Relaxed structures from a DFT study of SiCl4 adsorbed on fluorinated wurtzite ZnO(0001), with 5.6 bridging F per nm²

They can include metastable forms and reference structures, such as a clean host or a free molecule. Learned potentials proposed many of the starting structures, and made any amorphous part.

A slab (Cl4F6H6O48SiZn48), relaxed in r2SCAN+rVV10 with the first 54 atoms held:
113
Lattice="11.174 0 0 -5.587 9.677 0 0 0 32" pbc="T T F"
H 0.863 1.576 5
H 6.45 1.576 5
H 0.863 4.802 5
H 6.45 4.801 5
H 0.863 8.027 5
H 6.45 8.027 5
O 0.86 1.577 5.964
O 6.447 1.577 5.964
O 3.672 3.197 5.997
O 9.259 3.197 5.997
O 0.86 4.803 5.964
O 6.447 4.803 5.964
O -1.915 6.423 5.997
O 3.672 6.423 5.997
O 0.86 8.028 5.964
O 6.447 8.029 5.964
O -1.915 9.648 5.997
O 3.672 9.649 5.997
Zn 4.475 1.585 6.592
Zn 10.062 1.585 6.592
Zn 1.898 3.19 6.626
Zn 7.486 3.19 6.626
Zn -1.112 4.81 6.592
Zn 4.475 4.81 6.592
Zn -3.688 6.416 6.626
Zn 1.899 6.416 6.626
Zn -1.112 8.036 6.592
Zn 4.475 8.036 6.592
Zn -3.688 9.642 6.626
Zn 1.898 9.642 6.626
O 4.606 1.587 8.586
O 10.193 1.587 8.586
O 1.752 3.179 8.559
O 7.339 3.179 8.559
O -0.981 4.812 8.586
O 4.606 4.812 8.586
O 1.752 6.405 8.559
O 7.339 6.405 8.559
O -0.981 8.038 8.586
O 4.606 8.038 8.586
O -3.836 9.63 8.559
O 1.752 9.63 8.559
Zn 3.638 3.2 9.166
Zn 9.225 3.2 9.166
Zn -1.949 6.425 9.166
Zn 3.638 6.425 9.166
Zn -1.949 9.651 9.166
Zn 3.638 9.651 9.166
Zn 0.864 1.565 9.272
Zn 6.451 1.565 9.272
Zn 0.864 4.791 9.272
Zn 6.451 4.79 9.272
Zn 0.864 8.016 9.272
Zn 6.451 8.016 9.272
O 3.6 0.008 11.137
O 3.627 3.242 11.117
O 9.232 3.171 11.135
O -1.978 6.398 11.133
O 0.872 1.573 11.216
O 6.436 1.581 11.215
O 0.887 4.825 11.196
O 6.478 4.764 11.231
O 3.615 6.454 11.152
O 0.832 8.03 11.198
O 3.6 9.594 11.163
O 6.454 8.01 11.275
Zn 10.146 1.538 11.724
Zn -0.993 4.796 11.741
Zn -1.058 8.043 11.704
Zn 4.538 1.633 11.764
Zn 4.563 4.84 11.75
Zn 7.417 3.143 11.89
Zn 1.804 3.213 11.86
Zn 1.773 6.439 11.903
Zn 7.392 6.371 11.897
Zn 4.557 8.015 11.87
Zn 1.742 9.63 11.873
Zn -3.795 9.655 11.905
O -1.185 8.067 13.631
O 10.147 1.431 13.676
O 4.46 1.734 13.7
O -0.959 4.771 13.672
O 4.638 4.953 13.689
O 1.812 3.205 13.785
O 1.724 6.549 13.839
O 1.662 9.647 13.832
O 1.778 0.001 13.921
O 7.523 3.067 13.875
O 7.424 6.289 13.921
O 4.595 8.013 13.903
Zn 3.703 0.06 14.314
Zn -1.754 3.134 14.323
Zn -1.811 6.37 14.321
Zn 3.522 9.611 14.297
Zn 0.784 1.686 14.373
Zn 6.427 4.621 14.354
Zn 6.509 7.971 14.364
Zn 6.255 1.586 14.534
Zn 3.673 3.388 14.477
Zn 3.547 6.372 14.464
Zn 0.606 8.059 14.517
Zn 0.857 4.831 14.644
F 5.277 0.012 15.63
F -0.183 3.114 15.625
F 5.538 3.27 15.633
F 2.716 4.788 15.671
F -0.278 6.484 15.652
F 0.139 0.329 16.254
Cl 8.705 0.276 16.698
Cl -4.257 7.706 16.76
Cl 3.955 7.043 16.959
Si 5.016 8.863 17.169
Cl 5.245 9.285 19.122

A slab (Cl4F6H6O48SiZn48), relaxed in r2SCAN+rVV10 with the first 54 atoms held:
113
Lattice="11.174 0 0 -5.587 9.677 0 0 0 32" pbc="T T F"
H 0.863 1.576 5
H 6.45 1.576 5
H 0.863 4.802 5
H 6.45 4.801 5
H 0.863 8.027 5
H 6.45 8.027 5
O 0.86 1.577 5.964
O 6.447 1.577 5.964
O 3.672 3.197 5.997
O 9.259 3.197 5.997
O 0.86 4.803 5.964
O 6.447 4.803 5.964
O -1.915 6.423 5.997
O 3.672 6.423 5.997
O 0.86 8.028 5.964
O 6.447 8.029 5.964
O -1.915 9.648 5.997
O 3.672 9.649 5.997
Zn 4.475 1.585 6.592
Zn 10.062 1.585 6.592
Zn 1.898 3.19 6.626
Zn 7.486 3.19 6.626
Zn -1.112 4.81 6.592
Zn 4.475 4.81 6.592
Zn -3.688 6.416 6.626
Zn 1.899 6.416 6.626
Zn -1.112 8.036 6.592
Zn 4.475 8.036 6.592
Zn -3.688 9.642 6.626
Zn 1.898 9.642 6.626
O 4.606 1.587 8.586
O 10.193 1.587 8.586
O 1.752 3.179 8.559
O 7.339 3.179 8.559
O -0.981 4.812 8.586
O 4.606 4.812 8.586
O 1.752 6.405 8.559
O 7.339 6.405 8.559
O -0.981 8.038 8.586
O 4.606 8.038 8.586
O -3.836 9.63 8.559
O 1.752 9.63 8.559
Zn 3.638 3.2 9.166
Zn 9.225 3.2 9.166
Zn -1.949 6.425 9.166
Zn 3.638 6.425 9.166
Zn -1.949 9.651 9.166
Zn 3.638 9.651 9.166
Zn 0.864 1.565 9.272
Zn 6.451 1.565 9.272
Zn 0.864 4.791 9.272
Zn 6.451 4.79 9.272
Zn 0.864 8.016 9.272
Zn 6.451 8.016 9.272
O 3.588 3.205 11.116
O -1.947 6.387 11.13
O 3.614 6.435 11.11
O -1.999 9.671 11.141
O 6.42 1.591 11.22
O 9.209 3.18 11.163
O 0.911 4.827 11.21
O 6.47 4.79 11.203
O 6.469 7.989 11.242
O 0.862 8.06 11.198
O 3.598 9.648 11.164
O 0.857 1.554 11.268
Zn -0.975 4.789 11.742
Zn 4.555 4.813 11.702
Zn -1.035 8.041 11.679
Zn 4.528 1.62 11.783
Zn 10.127 1.567 11.792
Zn 4.551 8.017 11.752
Zn 1.796 3.212 11.91
Zn 7.358 3.182 11.908
Zn 7.413 6.362 11.895
Zn 1.805 6.465 11.891
Zn -3.799 9.598 11.911
Zn 1.748 9.665 11.909
O 4.577 4.841 13.602
O -1.105 8.055 13.603
O 4.407 1.679 13.716
O -0.863 4.736 13.691
O 4.556 8.026 13.702
O 10.12 1.536 13.819
O 1.829 6.636 13.821
O 7.298 0.051 13.883
O 1.73 3.184 13.883
O 7.387 3.183 13.876
O 7.523 6.292 13.877
O -3.838 9.52 13.979
Zn 0.842 1.542 14.25
Zn 9.254 3.238 14.28
Zn -1.751 6.367 14.285
Zn 3.57 9.567 14.293
Zn -1.885 9.668 14.315
Zn 6.374 7.808 14.382
Zn 3.647 3.358 14.502
Zn 6.312 4.76 14.522
Zn 3.693 6.356 14.467
Zn 0.667 8.113 14.508
Zn 6.227 1.635 14.591
Zn 0.967 4.983 14.559
F 5.521 6.41 15.627
F -0.199 6.495 15.618
F -0.323 9.645 15.64
F 5.394 3.23 15.671
F 2.726 4.89 15.659
F 0.311 1.453 16.392
Cl -1.076 3.696 16.592
Cl 4.241 9.082 16.628
Cl 7.884 1.688 16.946
Si 10 1.553 17.135
Cl -0.758 1.54 19.107

A slab (Cl4F6H6O48SiZn48), relaxed in r2SCAN+rVV10 with the first 54 atoms held:
113
Lattice="11.174 0 0 -5.587 9.677 0 0 0 32" pbc="T T F"
H 0.863 1.576 5
H 6.45 1.576 5
H 0.863 4.802 5
H 6.45 4.801 5
H 0.863 8.027 5
H 6.45 8.027 5
O 0.86 1.577 5.964
O 6.447 1.577 5.964
O 3.672 3.197 5.997
O 9.259 3.197 5.997
O 0.86 4.803 5.964
O 6.447 4.803 5.964
O -1.915 6.423 5.997
O 3.672 6.423 5.997
O 0.86 8.028 5.964
O 6.447 8.029 5.964
O -1.915 9.648 5.997
O 3.672 9.649 5.997
Zn 4.475 1.585 6.592
Zn 10.062 1.585 6.592
Zn 1.898 3.19 6.626
Zn 7.486 3.19 6.626
Zn -1.112 4.81 6.592
Zn 4.475 4.81 6.592
Zn -3.688 6.416 6.626
Zn 1.899 6.416 6.626
Zn -1.112 8.036 6.592
Zn 4.475 8.036 6.592
Zn -3.688 9.642 6.626
Zn 1.898 9.642 6.626
O 4.606 1.587 8.586
O 10.193 1.587 8.586
O 1.752 3.179 8.559
O 7.339 3.179 8.559
O -0.981 4.812 8.586
O 4.606 4.812 8.586
O 1.752 6.405 8.559
O 7.339 6.405 8.559
O -0.981 8.038 8.586
O 4.606 8.038 8.586
O -3.836 9.63 8.559
O 1.752 9.63 8.559
Zn 3.638 3.2 9.166
Zn 9.225 3.2 9.166
Zn -1.949 6.425 9.166
Zn 3.638 6.425 9.166
Zn -1.949 9.651 9.166
Zn 3.638 9.651 9.166
Zn 0.864 1.565 9.272
Zn 6.451 1.565 9.272
Zn 0.864 4.791 9.272
Zn 6.451 4.79 9.272
Zn 0.864 8.016 9.272
Zn 6.451 8.016 9.272
O 3.593 0.017 11.136
O 3.627 3.22 11.122
O 9.23 3.168 11.134
O -1.969 6.431 11.13
O 3.592 6.436 11.137
O 0.873 1.589 11.228
O 6.422 1.572 11.228
O 0.881 4.816 11.192
O 6.492 4.766 11.224
O 0.833 8.062 11.203
O 3.6 9.623 11.151
O 6.446 8.011 11.277
Zn -1.007 4.807 11.714
Zn 4.568 4.827 11.709
Zn -1.055 8.074 11.733
Zn 10.149 1.546 11.757
Zn 4.53 1.619 11.818
Zn 4.522 8.021 11.804
Zn 7.414 3.132 11.883
Zn 1.812 3.228 11.883
Zn 1.741 6.446 11.875
Zn 7.404 6.372 11.879
Zn 1.766 9.644 11.917
Zn -3.793 9.663 11.9
O -1 4.822 13.631
O 4.661 4.935 13.637
O 10.165 1.461 13.717
O -1.182 8.128 13.662
O 4.434 1.705 13.762
O 1.833 3.263 13.825
O 1.671 6.554 13.809
O 4.527 7.975 13.805
O 7.518 3.065 13.867
O 7.421 6.312 13.918
O -3.854 9.658 13.917
O 1.75 9.665 13.876
Zn 6.424 7.956 14.192
Zn 0.808 1.736 14.343
Zn -1.76 3.181 14.314
Zn 6.44 4.625 14.324
Zn -1.809 6.421 14.318
Zn 3.518 6.353 14.332
Zn 3.602 9.61 14.434
Zn 3.658 0.056 14.466
Zn 6.268 1.58 14.541
Zn 3.702 3.414 14.508
Zn 0.628 8.099 14.519
Zn 0.816 4.884 14.655
F -0.23 3.324 15.62
F 5.54 3.313 15.634
F 5.4 0.025 15.663
F 2.845 4.957 15.659
F -0.279 6.509 15.655
F 0.696 1.007 16.401
Cl 5.961 7.324 16.639
Cl 3.837 9.568 16.752
Cl -2.793 9.161 17.103
Si -4.916 9.322 17.259
Cl -5.228 9.584 19.222

A slab (Cl4F6H6O48SiZn48), relaxed in r2SCAN+rVV10 with the first 54 atoms held:
113
Lattice="11.174 0 0 -5.587 9.677 0 0 0 32" pbc="T T F"
H 0.863 1.576 5
H 6.45 1.576 5
H 0.863 4.802 5
H 6.45 4.801 5
H 0.863 8.027 5
H 6.45 8.027 5
O 0.86 1.577 5.964
O 6.447 1.577 5.964
O 3.672 3.197 5.997
O 9.259 3.197 5.997
O 0.86 4.803 5.964
O 6.447 4.803 5.964
O -1.915 6.423 5.997
O 3.672 6.423 5.997
O 0.86 8.028 5.964
O 6.447 8.029 5.964
O -1.915 9.648 5.997
O 3.672 9.649 5.997
Zn 4.475 1.585 6.592
Zn 10.062 1.585 6.592
Zn 1.898 3.19 6.626
Zn 7.486 3.19 6.626
Zn -1.112 4.81 6.592
Zn 4.475 4.81 6.592
Zn -3.688 6.416 6.626
Zn 1.899 6.416 6.626
Zn -1.112 8.036 6.592
Zn 4.475 8.036 6.592
Zn -3.688 9.642 6.626
Zn 1.898 9.642 6.626
O 4.606 1.587 8.586
O 10.193 1.587 8.586
O 1.752 3.179 8.559
O 7.339 3.179 8.559
O -0.981 4.812 8.586
O 4.606 4.812 8.586
O 1.752 6.405 8.559
O 7.339 6.405 8.559
O -0.981 8.038 8.586
O 4.606 8.038 8.586
O -3.836 9.63 8.559
O 1.752 9.63 8.559
Zn 3.638 3.2 9.166
Zn 9.225 3.2 9.166
Zn -1.949 6.425 9.166
Zn 3.638 6.425 9.166
Zn -1.949 9.651 9.166
Zn 3.638 9.651 9.166
Zn 0.864 1.565 9.272
Zn 6.451 1.565 9.272
Zn 0.864 4.791 9.272
Zn 6.451 4.79 9.272
Zn 0.864 8.016 9.272
Zn 6.451 8.016 9.272
O 3.587 3.201 11.146
O 9.181 3.202 11.129
O -1.986 6.397 11.121
O 3.634 6.424 11.128
O -1.978 9.61 11.133
O 9.187 0.013 11.152
O 6.439 1.533 11.207
O 0.911 4.805 11.235
O 6.458 4.814 11.203
O 0.874 8.04 11.231
O 6.469 8.021 11.21
O 0.871 1.582 11.262
Zn 4.539 1.572 11.698
Zn -1.012 4.808 11.705
Zn 4.575 4.803 11.749
Zn -1.033 7.988 11.749
Zn 4.565 8.06 11.684
Zn 10.134 1.622 11.776
Zn 7.329 3.174 11.844
Zn 1.821 6.444 11.886
Zn 7.381 6.407 11.935
Zn -3.79 9.615 11.896
Zn 1.791 3.192 11.969
Zn 1.786 9.641 11.963
O 4.453 1.545 13.628
O -0.935 4.751 13.635
O 4.548 8.12 13.614
O 4.59 4.798 13.686
O -1.079 7.892 13.686
O 10.111 1.74 13.758
O 7.251 3.096 13.778
O 7.378 6.435 13.883
O 1.91 6.5 13.871
O -3.765 9.587 13.894
O 1.774 3.194 14.033
O 1.813 9.639 13.969
Zn 9.316 0.041 14.326
Zn 9.094 3.324 14.269
Zn 3.812 6.456 14.283
Zn -1.856 9.554 14.274
Zn 0.772 1.484 14.41
Zn 3.75 3.196 14.357
Zn 0.837 4.944 14.379
Zn 6.234 1.548 14.508
Zn -1.906 6.258 14.483
Zn 0.705 8.018 14.535
Zn 6.308 7.997 14.496
Zn 6.419 4.775 14.628
F 10.942 0.067 15.634
F -0.295 9.602 15.634
F 5.355 3.118 15.667
F 8.404 4.672 15.657
F -0.069 6.366 15.651
F 5.324 6.517 15.663
Cl 2.654 1.523 16.954
Cl -0.109 3.365 16.959
Cl 2.866 4.819 16.984
Si 1.795 3.228 17.65
Cl 1.787 3.205 19.658

A slab (Cl4F6H6O48SiZn48), relaxed in r2SCAN+rVV10 with the first 54 atoms held:
113
Lattice="11.174 0 0 -5.587 9.677 0 0 0 32" pbc="T T F"
H 0.863 1.576 5
H 6.45 1.576 5
H 0.863 4.802 5
H 6.45 4.801 5
H 0.863 8.027 5
H 6.45 8.027 5
O 0.86 1.577 5.964
O 6.447 1.577 5.964
O 3.672 3.197 5.997
O 9.259 3.197 5.997
O 0.86 4.803 5.964
O 6.447 4.803 5.964
O -1.915 6.423 5.997
O 3.672 6.423 5.997
O 0.86 8.028 5.964
O 6.447 8.029 5.964
O -1.915 9.648 5.997
O 3.672 9.649 5.997
Zn 4.475 1.585 6.592
Zn 10.062 1.585 6.592
Zn 1.898 3.19 6.626
Zn 7.486 3.19 6.626
Zn -1.112 4.81 6.592
Zn 4.475 4.81 6.592
Zn -3.688 6.416 6.626
Zn 1.899 6.416 6.626
Zn -1.112 8.036 6.592
Zn 4.475 8.036 6.592
Zn -3.688 9.642 6.626
Zn 1.898 9.642 6.626
O 4.606 1.587 8.586
O 10.193 1.587 8.586
O 1.752 3.179 8.559
O 7.339 3.179 8.559
O -0.981 4.812 8.586
O 4.606 4.812 8.586
O 1.752 6.405 8.559
O 7.339 6.405 8.559
O -0.981 8.038 8.586
O 4.606 8.038 8.586
O -3.836 9.63 8.559
O 1.752 9.63 8.559
Zn 3.638 3.2 9.166
Zn 9.225 3.2 9.166
Zn -1.949 6.425 9.166
Zn 3.638 6.425 9.166
Zn -1.949 9.651 9.166
Zn 3.638 9.651 9.166
Zn 0.864 1.565 9.272
Zn 6.451 1.565 9.272
Zn 0.864 4.791 9.272
Zn 6.451 4.79 9.272
Zn 0.864 8.016 9.272
Zn 6.451 8.016 9.272
O 3.616 3.179 11.133
O 9.183 3.177 11.13
O -1.968 6.378 11.148
O 3.63 6.464 11.146
O -1.981 9.631 11.131
O 3.619 9.645 11.128
O 6.429 1.573 11.195
O 0.865 4.83 11.25
O 6.448 4.815 11.203
O 0.852 8.023 11.207
O 6.467 8.01 11.243
O 0.912 1.583 11.251
Zn 10.155 1.577 11.699
Zn 4.552 4.81 11.703
Zn -1.044 8.019 11.741
Zn 4.554 1.556 11.786
Zn -1.046 4.764 11.78
Zn 4.576 8.071 11.805
Zn 1.82 3.235 11.891
Zn 7.335 3.182 11.867
Zn 7.389 6.387 11.924
Zn 1.812 6.46 11.893
Zn -3.769 9.603 11.93
Zn 1.773 9.65 11.855
O 10.224 1.582 13.65
O 4.461 4.807 13.625
O 4.513 1.523 13.713
O -1.091 7.972 13.673
O 7.279 3.192 13.8
O -1.062 4.619 13.757
O 4.584 8.175 13.779
O 1.768 9.636 13.781
O 1.804 3.315 13.933
O 7.431 6.312 13.906
O 1.861 6.52 13.892
O -3.79 9.599 13.937
Zn 0.889 1.625 14.163
Zn 9.124 3.049 14.35
Zn 3.769 6.476 14.307
Zn 9.193 0.074 14.377
Zn 3.743 3.163 14.395
Zn 0.777 4.953 14.376
Zn -1.847 6.33 14.365
Zn 6.251 4.754 14.509
Zn 6.407 7.885 14.543
Zn 0.723 8.077 14.473
Zn -1.845 9.586 14.512
Zn 6.343 1.552 14.625
F -0.198 6.267 15.622
F 5.338 6.344 15.614
F 5.361 3.243 15.659
F -0.078 9.529 15.662
Cl 8.514 1.592 16.174
F 0.557 1.667 16.292
F 5.699 9.113 16.298
Cl 3.141 1.498 16.734
Cl -3.015 8.193 16.672
Si 1.326 0.345 16.965
Cl 0.914 0.393 18.933

A slab (F6H6O48Zn48), relaxed in r2SCAN+rVV10 with the first 54 atoms held:
108
Lattice="11.174 0 0 -5.587 9.677 0 0 0 28" pbc="T T F"
H 0.863 1.576 5
H 6.45 1.576 5
H 0.863 4.802 5
H 6.45 4.801 5
H 0.863 8.027 5
H 6.45 8.027 5
O 0.86 1.577 5.964
O 6.447 1.577 5.964
O 3.672 3.197 5.997
O 9.259 3.197 5.997
O 0.86 4.803 5.964
O 6.447 4.803 5.964
O -1.915 6.423 5.997
O 3.672 6.423 5.997
O 0.86 8.028 5.964
O 6.447 8.029 5.964
O -1.915 9.648 5.997
O 3.672 9.649 5.997
Zn 4.475 1.585 6.592
Zn 10.062 1.585 6.592
Zn 1.898 3.19 6.626
Zn 7.486 3.19 6.626
Zn -1.112 4.81 6.592
Zn 4.475 4.81 6.592
Zn -3.688 6.416 6.626
Zn 1.899 6.416 6.626
Zn -1.112 8.036 6.592
Zn 4.475 8.036 6.592
Zn -3.688 9.642 6.626
Zn 1.898 9.642 6.626
O 4.606 1.587 8.586
O 10.193 1.587 8.586
O 1.752 3.179 8.559
O 7.339 3.179 8.559
O -0.981 4.812 8.586
O 4.606 4.812 8.586
O 1.752 6.405 8.559
O 7.339 6.405 8.559
O -0.981 8.038 8.586
O 4.606 8.038 8.586
O -3.836 9.63 8.559
O 1.752 9.63 8.559
Zn 3.638 3.2 9.166
Zn 9.225 3.2 9.166
Zn -1.949 6.425 9.166
Zn 3.638 6.425 9.166
Zn -1.949 9.651 9.166
Zn 3.638 9.651 9.166
Zn 0.864 1.565 9.272
Zn 6.451 1.565 9.272
Zn 0.864 4.791 9.272
Zn 6.451 4.79 9.272
Zn 0.864 8.016 9.272
Zn 6.451 8.016 9.272
O 3.611 0.006 11.131
O 3.603 3.215 11.119
O 9.222 3.185 11.127
O -2.002 6.412 11.149
O 3.585 6.41 11.127
O 3.599 9.6 11.15
O 0.881 1.579 11.209
O 6.461 1.563 11.231
O 0.868 4.79 11.201
O 6.497 4.797 11.238
O 0.851 8.069 11.206
O 6.455 8.02 11.266
Zn 10.152 1.551 11.69
Zn -1.013 4.808 11.748
Zn 4.57 4.808 11.703
Zn -1.048 8.045 11.696
Zn 4.555 1.627 11.755
Zn 4.538 7.989 11.771
Zn 1.795 3.197 11.929
Zn 7.411 3.155 11.885
Zn 1.735 6.429 11.854
Zn -3.786 9.666 11.893
Zn 7.377 6.411 11.968
Zn 1.786 9.638 11.965
O 10.139 1.482 13.62
O 4.644 4.871 13.631
O -1.143 8.074 13.623
O 4.513 1.728 13.692
O -1.008 4.808 13.683
O 1.644 6.511 13.787
O 4.51 7.86 13.75
O 1.828 0.017 13.893
O 7.505 3.107 13.872
O 1.796 3.169 13.87
O 1.815 9.645 13.965
O 7.354 6.415 14.057
Zn 3.735 0.066 14.284
Zn -1.768 3.148 14.293
Zn 3.488 6.284 14.281
Zn -1.84 6.417 14.342
Zn 3.727 9.563 14.332
Zn 6.419 4.66 14.357
Zn 6.346 8.128 14.378
Zn 0.731 1.611 14.489
Zn 6.299 1.593 14.541
Zn 3.68 3.36 14.489
Zn 0.636 8.063 14.518
Zn 0.822 4.822 14.64
F 5.307 0.013 15.624
F -0.237 3.102 15.646
F 5.53 3.283 15.641
F 2.796 4.924 15.644
F 5.364 9.507 15.621
F -0.283 6.495 15.663
